Relaxed structures: LaH2F

The amount of O in LaH2F was varied, by putting it in place of one H atom in cells of 48, 32 and 16 atoms. In each cell the atoms and the lattice relaxed.

O substituting for H in LaH2F (P6/mmm), 4.17% O, spin-polarized, relaxed in PBEsol (VASP):
{"group": "R32", "cell": {"a": 14.381, "c": 13.831}, "sites": [["F", "9d", 0, 0.3316, 0], ["F", "9d", 0, 0.8355, 0], ["F", "18f", 0.0002, 0.8302, 0.3316], ["H", "6c", 0, 0, 0.1681], ["H", "9e", 0, 0.1751, 0.5], ["H", "9e", 0, 0.5022, 0.5], ["H", "9e", 0, 0.6664, 0.5], ["H", "18f", 0.0001, 0.4987, 0.8327], ["H", "18f", 0.0016, 0.1666, 0.8327], ["La", "9e", 0, 0.3347, 0.5], ["La", "9e", 0, 0.843, 0.5], ["La", "18f", 0.0019, 0.8328, 0.1668], ["O", "3b", 0, 0, 0.5]]}

O substituting for H in LaH2F (P6/mmm), 6.25% O, spin-polarized, relaxed in PBEsol (VASP):
{"group": "P-6m2", "cell": {"a": 8.31, "c": 9.225}, "sites": [["F", "2h", "1/3", "2/3", 0.2508], ["F", "6n", 0.3362, 0.1681, 0.2526], ["H", "1b", 0, 0, 0.5], ["H", "1e", "2/3", "1/3", 0], ["H", "1f", "2/3", "1/3", 0.5], ["H", "3j", 0.1746, 0.3492, 0], ["H", "3j", 0.502, 0.0039, 0], ["H", "3k", 0.0008, 0.5004, 0.5], ["H", "3k", 0.1669, 0.3338, 0.5], ["La", "1c", "1/3", "2/3", 0], ["La", "1d", "1/3", "2/3", 0.5], ["La", "3j", 0.3147, 0.1573, 0], ["La", "3k", 0.3339, 0.167, 0.5], ["O", "1a", 0, 0, 0]]}

O substituting for H in LaH2F (P6/mmm), 12.5% O, spin-polarized, relaxed in PBEsol (VASP):
16
Lattice="-4.1857 0 -4.6132 4.1857 0 -4.6132 4.1857 -7.2204 0" pbc="T T T"
La 4.186 -7.076 -6.92
H 1.979 -6.075 -6.92
O 4.186 -4.828 -6.92
La 2.23 -3.678 -6.92
H 0 -2.443 -6.92
H 2.047 -1.22 -6.92
F -2.093 -3.582 -4.613
F 2.093 -3.582 -4.613
F 0 -0.018 -4.594
H 2.206 -6.075 -2.307
H 4.186 -4.753 -2.307
La 1.955 -3.678 -2.307
H 0 -2.287 -2.307
H 2.139 -1.22 -2.307
La 0 -0.009 -2.307
F 0 -0.018 -0.019
